Relaxed structures from a DFT study of interstitial C at the C core of the basal 90° Shockley partial in SiC (P63mc)

They can include metastable forms and reference structures, such as a clean host or a free molecule. Learned potentials proposed many of the starting structures, and made any amorphous part.

The defect in the dipole's cell (C449Si448, charge -2), relaxed in r2SCAN:
897
Lattice="19.5527 -20.1928 -1.5565 17.7566 20.1928 1.5522 0 0 12.3107" pbc="T T T"
C 17.583 -17.966 -0.022
Si 19.386 -17.352 -0.024
C 19.465 -15.454 -0.02
Si 15.947 -14.793 -0.014
Si 21.262 -14.842 -0.026
C 15.973 -12.901 -0.012
C 21.291 -12.932 -0.021
Si 14.21 -12.267 -0.009
Si 19.521 -12.295 -0.016
Si 24.865 -12.326 -0.029
C 14.202 -10.392 -0.007
C 19.522 -10.399 -0.013
C 24.869 -10.407 -0.019
Si 12.425 -9.776 -0.003
Si 17.743 -9.764 -0.01
Si 23.088 -9.766 -0.016
Si 28.435 -9.762 -0.019
C 12.401 -7.9 -0.002
C 17.715 -7.869 -0.007
C 23.074 -7.851 -0.011
C 28.439 -7.831 -0.011
Si 8.879 -7.36 -0.001
Si 14.158 -7.261 -0.004
Si 19.486 -7.243 -0.009
Si 24.855 -7.205 -0.011
Si 30.23 -7.204 -0.019
C 8.876 -5.524 0
C 14.109 -5.381 -0.002
C 19.429 -5.351 -0.008
C 24.824 -5.29 -0.005
C 30.252 -5.287 -0.023
Si 5.385 -4.834 0.001
Si 10.594 -4.809 -0.002
Si 15.856 -4.734 -0.004
Si 21.195 -4.71 -0.01
Si 32.073 -4.687 -0.014
Si 26.613 -4.621 0.029
C 5.452 -2.955 0.009
C 10.552 -2.926 0
C 15.752 -2.843 -0.002
C 21.081 -2.813 -0.013
C 32.151 -2.782 -0.02
Si 8.785 -2.342 -0.016
Si 3.753 -2.241 0.003
Si 13.956 -2.226 0.001
Si 19.259 -2.198 -0.008
Si 24.639 -2.119 0.01
Si 30.367 -2.106 -0.032
C 3.979 -0.426 0.005
C 13.758 -0.34 0.005
C 19.06 -0.312 -0.007
C 35.997 -0.308 -0.013
C 26.559 -2.685 0.089
Si 27.172 0.537 0.368
Si 25.082 0.532 1.401
C 20.244 -17.988 1.515
C 22.139 -15.484 1.51
C 16.813 -15.431 1.523
Si 23.946 -14.885 1.496
Si 18.597 -14.814 1.519
C 23.967 -12.958 1.508
C 13.33 -12.877 1.53
C 18.628 -12.914 1.522
Si 16.862 -12.279 1.525
Si 22.191 -12.312 1.516
C 11.55 -10.405 1.536
C 16.859 -10.393 1.528
C 22.194 -10.404 1.523
C 27.543 -10.408 1.519
Si 9.773 -9.805 1.541
Si 15.082 -9.765 1.531
Si 20.412 -9.769 1.526
Si 25.762 -9.762 1.521
C 9.76 -7.946 1.542
C 15.054 -7.88 1.533
C 20.388 -7.865 1.53
C 25.759 -7.836 1.527
Si 11.512 -7.295 1.537
Si 16.816 -7.249 1.532
Si 22.164 -7.232 1.528
Si 27.545 -7.191 1.532
C 6.229 -5.487 1.541
C 11.48 -5.423 1.537
C 16.76 -5.363 1.534
C 22.113 -5.335 1.53
C 27.55 -5.269 1.545
Si 7.998 -4.906 1.521
Si 13.216 -4.758 1.538
Si 18.516 -4.724 1.531
Si 23.887 -4.68 1.532
Si 29.377 -4.655 1.53
C 8.014 -3.087 1.501
C 2.86 -2.901 1.546
C 13.132 -2.869 1.542
C 18.402 -2.831 1.531
C 23.772 -2.785 1.534
C 29.446 -2.758 1.53
Si 11.348 -2.264 1.542
Si 16.594 -2.209 1.537
Si 21.935 -2.179 1.53
Si 33.107 -2.172 1.522
C 1.329 -0.33 1.541
C 16.389 -0.324 1.546
C 21.696 -0.296 1.527
C 33.349 -0.279 1.495
Si 9.338 0.228 1.453
Si 3.187 0.254 1.489
Si 19.897 0.326 1.536
Si 35.155 0.334 1.514
Si 29.924 0.397 1.522
C 9.012 2.13 1.496
C 3.398 2.159 1.516
C 14.403 2.192 1.545
C 19.737 2.219 1.538
Si 5.262 2.705 1.486
Si 10.784 2.781 1.531
Si 16.169 2.827 1.541
Si 21.478 2.862 1.538
Si 31.863 2.897 1.541
C 5.289 4.647 1.506
C 10.718 4.684 1.531
C 16.086 4.718 1.54
C 21.407 4.745 1.545
C 31.926 4.784 1.542
Si 7.086 5.291 1.498
Si 12.492 5.331 1.536
Si 17.852 5.356 1.542
Si 28.433 5.461 1.55
C 7.092 7.223 1.521
C 12.46 7.242 1.538
C 17.808 7.25 1.544
C 28.431 7.325 1.548
Si 10.668 7.864 1.536
Si 16.023 7.874 1.543
Si 21.347 7.88 1.548
C 10.664 9.781 1.54
C 16.009 9.767 1.544
C 21.327 9.752 1.548
Si 14.232 10.408 1.544
Si 19.556 10.389 1.546
C 14.246 12.312 1.546
C 19.56 12.274 1.547
Si 16.034 12.93 1.546
Si 21.335 12.885 1.549
C 16.082 14.82 1.548
Si 17.88 15.444 1.549
Si 16.246 17.992 1.548
Si 6.328 -2.379 1.571
Si 27.656 -2.093 1.606
C 11.136 -0.38 1.57
Si 14.561 0.298 1.563
C 30.086 2.291 1.557
C 24.918 2.383 1.551
Si 26.669 2.991 1.602
C 26.673 4.846 1.576
Si 23.156 5.399 1.553
C 23.125 7.275 1.552
Si 26.656 7.917 1.555
C 26.645 9.775 1.552
Si 24.866 10.376 1.551
C 24.859 12.237 1.551
C 21.366 14.756 1.551
C 17.984 17.335 1.551
C 28.153 -0.239 1.737
C 6.778 -0.571 1.839
C 8.246 -0.568 2.662
Si 8.771 -2.369 3.008
Si 24.68 -2.124 3.042
C 24.414 -0.24 2.998
C 30.814 -0.247 3.012
Si 22.56 0.356 3.045
Si 32.559 0.362 3.047
Si 7.955 2.734 2.997
C 7.97 4.656 3.034
C 17.58 -17.965 3.057
Si 19.383 -17.35 3.055
C 19.465 -15.453 3.058
Si 15.959 -14.78 3.064
Si 21.263 -14.84 3.053
C 15.98 -12.893 3.066
C 21.292 -12.931 3.057
Si 14.212 -12.269 3.07
Si 19.521 -12.295 3.061
Si 24.863 -12.325 3.051
C 14.204 -10.394 3.072
C 19.522 -10.399 3.065
C 24.868 -10.406 3.059
Si 12.428 -9.778 3.072
Si 17.742 -9.765 3.068
Si 23.086 -9.766 3.062
Si 28.434 -9.762 3.063
C 12.405 -7.906 3.071
C 17.714 -7.871 3.071
C 23.073 -7.851 3.066
C 28.438 -7.831 3.072
Si 8.873 -7.34 3.079
Si 14.161 -7.267 3.072
Si 19.484 -7.243 3.069
Si 24.855 -7.206 3.066
Si 30.23 -7.204 3.074
C 8.863 -5.488 3.076
C 14.114 -5.389 3.072
C 19.427 -5.353 3.07
C 24.827 -5.293 3.067
C 30.254 -5.287 3.082
Si 5.386 -4.834 3.086
Si 10.595 -4.812 3.075
Si 15.857 -4.736 3.074
Si 21.192 -4.712 3.069
Si 32.079 -4.695 3.072
Si 26.616 -4.624 3.074
C 5.453 -2.965 3.106
C 10.55 -2.925 3.082
C 15.754 -2.844 3.076
C 21.074 -2.819 3.068
C 32.17 -2.801 3.075
C 26.567 -2.69 3.077
Si 3.753 -2.262 3.078
Si 13.956 -2.233 3.085
Si 19.255 -2.2 3.071
Si 30.405 -2.11 3.067
C 3.945 -0.368 3.082
C 13.706 -0.35 3.125
C 19.048 -0.315 3.066
C 35.98 -0.305 3.064
Si 5.742 0.224 3.123
Si 0.491 0.311 3.067
Si 17.246 0.314 3.075
C 6.089 2.116 3.058
C 11.691 2.141 3.091
C 17.087 2.207 3.075
C 22.364 2.242 3.078
C 32.713 2.258 3.073
C 27.532 2.379 3.148
Si 2.521 2.804 3.057
Si 13.472 2.795 3.087
Si 18.838 2.842 3.074
Si 24.079 2.926 3.1
Si 34.494 2.87 3.069
Si 29.283 3.002 3.092
C 13.398 4.694 3.077
C 18.755 4.729 3.079
C 24.04 4.797 3.102
C 29.307 4.854 3.084
Si 9.774 5.288 3.064
Si 15.173 5.342 3.08
Si 20.511 5.37 3.083
Si 25.791 5.444 3.11
Si 31.078 5.441 3.082
C 9.771 7.219 3.072
C 15.134 7.245 3.081
C 20.471 7.256 3.086
C 25.776 7.309 3.098
Si 7.986 7.859 3.066
Si 13.344 7.868 3.08
Si 18.691 7.876 3.083
Si 23.999 7.899 3.092
Si 29.315 7.925 3.087
C 13.336 9.774 3.082
C 18.672 9.759 3.084
C 23.983 9.76 3.089
Si 11.556 10.425 3.08
Si 16.899 10.399 3.083
Si 22.208 10.379 3.087
C 11.565 12.348 3.083
C 16.911 12.294 3.084
C 22.205 12.251 3.088
Si 18.691 12.912 3.086
Si 23.976 12.852 3.089
Si 13.362 12.955 3.082
C 18.735 14.794 3.088
C 13.4 14.853 3.083
Si 20.521 15.415 3.091
Si 15.211 15.467 3.085
C 15.311 17.363 3.083
Si 18.898 17.973 3.089
Si 11.833 0.241 3.167
Si 27.877 0.566 3.442
Si 8.268 0.216 4.366
Si 29.969 0.543 4.471
C 8.794 2.091 4.521
C 20.235 -17.986 4.596
C 22.134 -15.476 4.595
C 16.813 -15.433 4.602
Si 23.94 -14.866 4.592
Si 18.598 -14.816 4.6
C 13.327 -12.883 4.609
C 18.629 -12.916 4.602
C 23.964 -12.948 4.593
Si 16.863 -12.28 4.605
Si 22.189 -12.309 4.597
C 11.55 -10.402 4.612
C 16.859 -10.394 4.608
C 22.193 -10.402 4.602
C 27.541 -10.411 4.599
Si 9.771 -9.802 4.616
Si 15.082 -9.765 4.61
Si 20.411 -9.767 4.604
Si 25.761 -9.763 4.601
C 9.758 -7.941 4.615
C 15.053 -7.88 4.612
C 20.389 -7.863 4.607
C 25.757 -7.835 4.606
Si 11.515 -7.305 4.61
Si 16.816 -7.25 4.61
Si 22.167 -7.229 4.606
Si 27.54 -7.182 4.611
C 6.241 -5.479 4.616
C 11.488 -5.442 4.608
C 16.759 -5.365 4.612
C 22.12 -5.329 4.607
C 27.528 -5.245 4.623
Si 7.998 -4.858 4.611
Si 13.227 -4.779 4.616
Si 18.515 -4.725 4.61
Si 23.898 -4.674 4.605
Si 29.332 -4.605 4.607
C 8.026 -3 4.598
C 2.853 -2.886 4.617
C 13.159 -2.9 4.62
C 18.402 -2.832 4.611
C 23.806 -2.77 4.596
C 29.328 -2.629 4.603
Si 6.333 -2.3 4.637
Si 11.383 -2.343 4.645
Si 16.598 -2.211 4.615
Si 21.947 -2.177 4.599
Si 33.117 -2.173 4.605
C 1.318 -0.327 4.616
C 16.41 -0.326 4.616
C 21.699 -0.296 4.574
C 33.349 -0.281 4.602
Si 3.131 0.282 4.623
Si 14.596 0.297 4.628
Si 19.9 0.326 4.593
Si 35.152 0.336 4.607
Si 25.122 0.384 4.598
C 3.372 2.176 4.614
C 14.423 2.191 4.612
C 19.734 2.218 4.611
C 24.965 2.282 4.632
C 30.145 2.393 4.62
Si 10.688 2.69 4.603
Si 5.215 2.777 4.608
Si 16.18 2.829 4.613
Si 21.473 2.862 4.614
Si 31.898 2.94 4.614
C 10.671 4.631 4.608
C 5.269 4.684 4.602
C 16.091 4.719 4.615
C 21.405 4.746 4.621
C 31.947 4.813 4.618
Si 7.075 5.297 4.591
Si 12.466 5.304 4.613
Si 17.854 5.357 4.618
Si 23.15 5.412 4.629
Si 28.433 5.451 4.633
C 7.09 7.226 4.603
C 12.448 7.226 4.615
C 17.81 7.251 4.621
C 23.121 7.284 4.629
C 28.432 7.318 4.628
Si 10.661 7.861 4.612
Si 16.024 7.874 4.618
Si 21.345 7.885 4.625
Si 26.656 7.915 4.635
C 10.662 9.78 4.616
C 16.01 9.767 4.62
C 21.326 9.757 4.626
C 26.645 9.772 4.631
Si 14.232 10.411 4.619
Si 19.556 10.391 4.623
Si 24.867 10.379 4.628
C 24.861 12.242 4.627
C 14.246 12.315 4.621
C 19.561 12.276 4.625
Si 16.034 12.931 4.622
Si 21.337 12.886 4.627
C 16.08 14.822 4.624
C 21.368 14.757 4.631
Si 17.877 15.446 4.625
C 17.978 17.339 4.626
Si 16.238 17.993 4.623
Si 27.377 -2.066 4.671
C 6.51 -0.402 4.697
Si 26.675 2.973 4.676
C 26.67 4.833 4.652
C 11.02 -0.507 4.802
C 26.896 -0.234 4.797
C 9.492 -0.519 5.501
C 17.583 -17.966 6.136
Si 19.385 -17.351 6.14
C 19.466 -15.454 6.139
Si 15.948 -14.794 6.141
Si 21.262 -14.841 6.139
C 15.974 -12.901 6.143
C 21.292 -12.931 6.138
Si 14.211 -12.268 6.146
Si 19.521 -12.295 6.14
Si 24.866 -12.33 6.136
C 14.204 -10.393 6.149
C 19.522 -10.399 6.143
C 24.869 -10.409 6.14
Si 17.743 -9.764 6.146
Si 23.087 -9.767 6.141
Si 28.435 -9.762 6.138
C 17.715 -7.87 6.149
C 23.073 -7.851 6.144
C 28.439 -7.83 6.145
Si 19.485 -7.243 6.147
Si 24.855 -7.205 6.145
Si 30.23 -7.204 6.136
C 8.867 -5.487 6.147
C 19.429 -5.352 6.148
C 30.252 -5.286 6.132
Si 5.383 -4.831 6.146
Si 21.195 -4.71 6.145
Si 32.072 -4.687 6.141
C 5.443 -2.962 6.142
C 21.083 -2.814 6.141
C 32.15 -2.782 6.135
Si 8.937 -2.327 6.074
Si 19.262 -2.199 6.146
Si 30.367 -2.106 6.124
C 19.069 -0.313 6.143
C 24.236 -0.265 6.101
C 35.991 -0.307 6.14
C 30.634 -0.214 6.076
Si 22.493 0.346 6.126
Si 32.492 0.373 6.12
C 11.724 2.139 6.123
C 22.355 2.242 6.149
Si 7.968 2.743 6.096
Si 13.489 2.806 6.138
C 7.973 4.661 6.127
C 13.405 4.703 6.149
Si 9.775 5.291 6.146
C 9.772 7.222 6.148
Si 7.986 7.857 6.149
Si 12.427 -9.778 6.152
C 12.403 -7.905 6.154
Si 8.87 -7.338 6.151
Si 14.16 -7.267 6.155
C 14.114 -5.39 6.159
C 24.824 -5.29 6.15
Si 10.617 -4.859 6.165
Si 15.859 -4.739 6.154
Si 26.613 -4.621 6.184
C 10.62 -3.028 6.175
C 15.759 -2.849 6.157
C 26.559 -2.685 6.244
Si 3.748 -2.255 6.157
Si 13.966 -2.238 6.165
Si 24.639 -2.12 6.165
C 3.945 -0.364 6.175
C 13.784 -0.351 6.171
Si 11.975 0.243 6.204
Si 0.484 0.314 6.152
Si 5.764 0.254 6.213
Si 17.26 0.315 6.15
C 6.095 2.147 6.164
C 17.091 2.208 6.151
C 32.702 2.259 6.151
C 27.52 2.353 6.227
Si 2.5 2.815 6.155
Si 18.841 2.841 6.152
Si 24.073 2.931 6.154
Si 29.274 2.95 6.175
Si 34.491 2.867 6.152
C 18.757 4.728 6.156
C 24.037 4.798 6.16
C 29.3 4.823 6.17
Si 15.178 5.347 6.151
Si 20.513 5.37 6.16
Si 25.79 5.442 6.184
Si 31.071 5.43 6.159
C 15.137 7.248 6.155
C 20.471 7.256 6.163
C 25.775 7.307 6.174
Si 13.347 7.871 6.151
Si 18.692 7.877 6.16
Si 23.998 7.899 6.169
Si 29.315 7.928 6.164
C 13.339 9.775 6.154
C 18.673 9.76 6.161
C 23.983 9.761 6.167
Si 11.557 10.42 6.156
Si 16.899 10.4 6.159
Si 22.21 10.382 6.164
C 11.57 12.337 6.161
C 16.91 12.295 6.161
C 22.209 12.256 6.165
Si 18.691 12.913 6.163
Si 23.983 12.858 6.166
Si 13.364 12.952 6.161
C 13.406 14.85 6.165
C 18.734 14.798 6.164
Si 20.519 15.418 6.166
Si 15.214 15.466 6.163
C 15.317 17.363 6.164
Si 18.886 17.971 6.165
Si 27.172 0.537 6.524
Si 9.354 0.28 7.262
C 9.063 2.177 7.533
C 8.04 -2.972 7.643
Si 25.082 0.531 7.556
Si 10.809 2.815 7.643
C 20.24 -17.989 7.682
C 22.138 -15.483 7.68
C 16.813 -15.431 7.679
Si 23.947 -14.887 7.68
Si 18.597 -14.814 7.677
C 23.966 -12.959 7.677
C 13.33 -12.877 7.685
C 18.628 -12.914 7.679
Si 16.862 -12.279 7.681
Si 22.191 -12.313 7.678
C 11.549 -10.403 7.692
C 16.859 -10.394 7.684
C 22.195 -10.405 7.68
C 27.544 -10.409 7.677
Si 9.771 -9.802 7.692
Si 15.082 -9.766 7.689
Si 20.412 -9.769 7.682
Si 25.763 -9.763 7.678
C 9.757 -7.94 7.689
C 15.054 -7.881 7.692
C 20.388 -7.866 7.685
C 25.759 -7.836 7.683
Si 11.516 -7.307 7.7
Si 16.816 -7.25 7.689
Si 22.165 -7.232 7.684
Si 27.545 -7.191 7.688
C 6.241 -5.474 7.682
C 11.487 -5.447 7.71
C 16.762 -5.365 7.692
C 22.114 -5.335 7.685
C 27.55 -5.269 7.7
Si 8.002 -4.844 7.674
Si 13.217 -4.764 7.699
Si 18.518 -4.725 7.688
Si 23.887 -4.681 7.687
Si 29.378 -4.655 7.686
C 2.852 -2.891 7.692
C 13.134 -2.873 7.707
C 18.408 -2.832 7.687
C 23.772 -2.785 7.689
C 29.447 -2.758 7.686
Si 6.303 -2.361 7.678
Si 11.345 -2.279 7.71
Si 16.604 -2.21 7.693
Si 21.935 -2.179 7.686
Si 33.106 -2.172 7.678
C 6.523 -0.497 7.703
C 11.12 -0.39 7.731
C 1.305 -0.329 7.693
C 16.423 -0.324 7.692
C 21.697 -0.296 7.683
C 33.347 -0.28 7.65
Si 3.116 0.281 7.706
Si 14.617 0.303 7.701
Si 19.899 0.326 7.69
Si 35.152 0.335 7.672
Si 29.924 0.397 7.678
C 3.361 2.175 7.696
C 14.421 2.197 7.683
C 19.737 2.219 7.693
C 30.087 2.291 7.712
C 24.918 2.383 7.706
Si 5.205 2.771 7.7
Si 16.18 2.833 7.688
Si 21.479 2.862 7.693
Si 31.864 2.897 7.696
C 5.269 4.683 7.688
C 10.733 4.708 7.68
C 16.092 4.723 7.691
C 21.408 4.745 7.7
C 26.673 4.846 7.731
C 31.927 4.784 7.697
Si 7.084 5.28 7.681
Si 12.499 5.345 7.689
Si 17.856 5.359 7.694
Si 23.156 5.4 7.708
Si 28.433 5.462 7.705
C 7.093 7.218 7.687
C 12.466 7.252 7.692
C 17.81 7.252 7.697
C 23.125 7.276 7.707
C 28.432 7.326 7.703
Si 10.667 7.861 7.689
Si 16.026 7.877 7.695
Si 21.347 7.882 7.702
Si 26.655 7.916 7.711
C 10.663 9.781 7.694
C 16.01 9.769 7.697
C 21.328 9.756 7.702
C 26.644 9.774 7.707
Si 14.232 10.41 7.695
Si 19.557 10.391 7.7
Si 24.867 10.38 7.705
C 24.861 12.241 7.703
C 14.246 12.314 7.699
C 19.562 12.276 7.702
Si 16.034 12.93 7.7
Si 21.337 12.888 7.703
C 16.081 14.821 7.702
C 21.366 14.76 7.704
Si 17.877 15.445 7.704
C 17.979 17.338 7.705
Si 16.239 17.992 7.702
Si 27.656 -2.093 7.761
Si 26.669 2.991 7.757
C 28.153 -0.239 7.893
C 7.891 -0.176 8.195
Si 8.021 2.584 9.13
C 17.578 -17.966 9.216
Si 19.381 -17.352 9.218
C 19.462 -15.454 9.216
Si 15.957 -14.78 9.219
Si 21.26 -14.841 9.215
C 15.98 -12.893 9.221
C 21.289 -12.931 9.215
Si 14.212 -12.269 9.226
Si 19.519 -12.295 9.218
Si 24.87 -12.333 9.21
C 14.204 -10.394 9.228
C 19.521 -10.399 9.221
C 24.872 -10.41 9.216
Si 12.428 -9.779 9.232
Si 17.742 -9.765 9.224
Si 23.089 -9.768 9.218
Si 28.435 -9.761 9.217
C 12.406 -7.907 9.236
C 17.714 -7.871 9.227
C 23.075 -7.852 9.222
C 28.439 -7.829 9.227
Si 8.871 -7.338 9.223
Si 14.16 -7.263 9.232
Si 19.485 -7.244 9.225
Si 24.856 -7.206 9.222
Si 30.231 -7.204 9.229
C 8.858 -5.485 9.222
C 14.113 -5.384 9.235
C 19.428 -5.353 9.227
C 24.827 -5.293 9.223
C 30.254 -5.287 9.237
Si 5.378 -4.857 9.225
Si 10.591 -4.811 9.237
Si 15.858 -4.735 9.231
Si 21.193 -4.712 9.224
Si 32.08 -4.695 9.227
Si 26.616 -4.623 9.229
C 5.438 -3.007 9.215
C 10.531 -2.925 9.246
C 15.758 -2.843 9.232
C 21.076 -2.819 9.224
C 32.171 -2.801 9.231
C 26.567 -2.69 9.232
Si 3.747 -2.273 9.236
Si 13.965 -2.222 9.237
Si 19.258 -2.2 9.227
Si 24.68 -2.124 9.198
Si 30.406 -2.11 9.223
C 3.916 -0.383 9.242
C 13.775 -0.335 9.234
C 19.053 -0.315 9.224
C 35.976 -0.305 9.22
C 24.413 -0.24 9.154
C 30.814 -0.247 9.168
Si 5.706 0.213 9.197
Si 0.485 0.31 9.24
Si 11.952 0.284 9.233
Si 17.255 0.316 9.232
Si 22.558 0.356 9.202
Si 32.56 0.362 9.204
C 6.106 2.095 9.206
C 11.739 2.183 9.201
C 17.086 2.21 9.23
C 22.363 2.242 9.235
C 32.713 2.257 9.229
Si 2.517 2.804 9.248
Si 13.503 2.821 9.221
Si 18.838 2.844 9.23
Si 34.493 2.869 9.227
Si 29.283 3.002 9.247
C 8 4.592 9.193
C 13.419 4.716 9.227
C 18.756 4.73 9.233
C 29.306 4.854 9.239
Si 9.785 5.287 9.214
Si 15.186 5.353 9.231
Si 20.512 5.37 9.237
Si 31.077 5.441 9.237
C 9.774 7.221 9.227
C 15.142 7.254 9.234
C 20.471 7.256 9.24
Si 7.99 7.857 9.224
Si 13.352 7.88 9.232
Si 18.691 7.877 9.237
Si 23.998 7.899 9.246
Si 29.315 7.926 9.243
C 13.339 9.782 9.235
C 18.672 9.759 9.238
C 23.983 9.761 9.243
Si 11.557 10.426 9.233
Si 16.899 10.4 9.237
Si 22.21 10.382 9.241
C 11.565 12.349 9.238
C 16.91 12.295 9.239
C 22.209 12.255 9.241
Si 18.691 12.912 9.24
Si 23.984 12.86 9.239
Si 13.362 12.955 9.237
C 18.733 14.796 9.242
C 13.4 14.853 9.238
Si 20.519 15.413 9.244
Si 15.211 15.467 9.24
C 15.31 17.364 9.239
Si 18.885 17.97 9.245
Si 8.737 -2.41 9.287
C 27.532 2.379 9.303
Si 24.078 2.926 9.256
C 24.04 4.796 9.258
Si 25.79 5.444 9.265
C 25.775 7.308 9.253
C 8.127 -0.642 9.604
Si 27.877 0.566 9.598
C 6.717 -0.604 10.497
Si 29.969 0.543 10.626
C 22.138 -15.483 10.747
Si 23.949 -14.887 10.738
C 23.966 -12.96 10.745
Si 6.306 -2.405 10.746
C 21.697 -0.296 10.732
Si 9.316 0.205 10.748
C 9.024 2.099 10.693
Si 10.795 2.781 10.734
Si 7.103 5.259 10.737
C 20.244 -17.989 10.751
C 16.81 -15.433 10.757
Si 18.595 -14.815 10.755
C 13.326 -12.884 10.764
C 18.627 -12.915 10.757
Si 16.862 -12.279 10.761
Si 22.191 -12.313 10.751
C 11.55 -10.403 10.769
C 16.858 -10.393 10.764
C 22.195 -10.405 10.757
C 27.544 -10.411 10.752
Si 9.772 -9.803 10.768
Si 15.082 -9.763 10.766
Si 20.413 -9.768 10.759
Si 25.764 -9.762 10.755
C 9.758 -7.942 10.763
C 15.053 -7.878 10.769
C 20.39 -7.864 10.763
C 25.758 -7.834 10.761
Si 11.511 -7.294 10.77
Si 16.816 -7.249 10.766
Si 22.168 -7.229 10.761
Si 27.541 -7.181 10.766
C 6.222 -5.504 10.771
C 11.48 -5.423 10.772
C 16.76 -5.363 10.769
C 22.12 -5.329 10.762
C 27.528 -5.245 10.779
Si 7.989 -4.926 10.787
Si 13.215 -4.755 10.77
Si 18.516 -4.724 10.766
Si 23.898 -4.673 10.76
Si 29.332 -4.604 10.762
C 7.991 -3.121 10.81
C 2.857 -2.907 10.77
C 13.132 -2.867 10.772
C 18.403 -2.831 10.766
C 23.806 -2.77 10.752
C 29.329 -2.629 10.758
Si 11.348 -2.258 10.772
Si 16.599 -2.208 10.771
Si 21.946 -2.176 10.756
Si 33.118 -2.173 10.761
Si 27.377 -2.066 10.827
C 11.146 -0.375 10.758
C 1.323 -0.332 10.769
C 16.412 -0.322 10.773
C 33.35 -0.281 10.759
Si 3.18 0.25 10.828
Si 14.601 0.305 10.776
Si 19.896 0.326 10.753
Si 35.154 0.334 10.767
Si 25.122 0.384 10.753
C 3.405 2.156 10.782
C 14.421 2.201 10.769
C 19.731 2.219 10.768
C 24.965 2.282 10.787
C 30.145 2.393 10.775
Si 5.281 2.704 10.777
Si 16.179 2.833 10.77
Si 21.471 2.862 10.771
Si 31.897 2.94 10.77
Si 26.675 2.973 10.831
C 5.296 4.643 10.771
C 10.721 4.684 10.756
C 16.094 4.724 10.771
C 21.404 4.746 10.776
C 26.67 4.833 10.807
C 31.946 4.813 10.773
Si 12.497 5.336 10.763
Si 17.857 5.359 10.774
Si 23.149 5.412 10.784
Si 28.433 5.451 10.788
C 7.098 7.207 10.757
C 12.462 7.246 10.768
C 17.812 7.252 10.776
C 23.121 7.284 10.784
C 28.431 7.319 10.784
Si 10.669 7.865 10.764
Si 16.027 7.878 10.774
Si 21.345 7.884 10.78
Si 26.656 7.916 10.789
C 10.664 9.783 10.771
C 16.01 9.77 10.776
C 21.326 9.755 10.779
C 26.644 9.773 10.784
Si 14.233 10.413 10.775
Si 19.554 10.389 10.778
Si 24.867 10.379 10.782
C 24.858 12.242 10.78
C 14.245 12.316 10.777
C 19.558 12.271 10.779
Si 16.034 12.931 10.778
Si 21.332 12.879 10.78
C 21.36 14.745 10.78
C 16.08 14.821 10.779
Si 17.877 15.444 10.782
C 17.978 17.337 10.783
Si 16.238 17.993 10.78
C 26.895 -0.234 10.952
C 30.634 -0.214 12.232
C 8.641 -0.452 12.268
C 24.236 -0.264 12.257
Si 6.762 0.128 12.302
Si 0.501 0.306 12.308
Si 11.944 0.278 12.321
Si 17.245 0.316 12.314
Si 22.493 0.347 12.282
Si 32.492 0.373 12.276
C 6.291 2.056 12.29
C 11.726 2.174 12.298
C 17.083 2.209 12.313
C 22.354 2.242 12.305
C 32.7 2.259 12.307
Si 8.081 2.729 12.251
Si 2.52 2.802 12.303
Si 13.494 2.816 12.307
Si 18.837 2.841 12.311
Si 24.073 2.931 12.309
Si 29.274 2.95 12.33
Si 34.489 2.867 12.307
C 8.023 4.651 12.279
C 13.412 4.711 12.307
C 18.755 4.728 12.314
C 24.037 4.798 12.316
C 29.3 4.823 12.325
Si 9.803 5.307 12.295
Si 15.182 5.35 12.31
Si 20.512 5.369 12.316
Si 25.79 5.442 12.339
Si 31.07 5.43 12.315
C 9.781 7.229 12.304
C 15.14 7.25 12.312
C 20.471 7.255 12.319
C 25.775 7.307 12.329
Si 7.99 7.856 12.296
Si 13.35 7.875 12.31
Si 18.691 7.876 12.317
Si 23.998 7.898 12.324
Si 29.315 7.927 12.32
C 13.34 9.777 12.313
C 18.672 9.759 12.318
C 23.983 9.76 12.321
Si 11.559 10.421 12.312
Si 16.899 10.399 12.316
Si 22.206 10.376 12.32
C 22.201 12.246 12.32
C 11.571 12.337 12.316
C 16.909 12.293 12.317
Si 23.973 12.842 12.322
Si 18.69 12.91 12.318
Si 13.364 12.952 12.318
C 13.407 14.85 12.321
C 18.733 14.792 12.32
Si 20.519 15.41 12.321
Si 15.215 15.466 12.32
C 15.318 17.362 12.321
Si 18.897 17.971 12.323
C 27.52 2.353 12.382
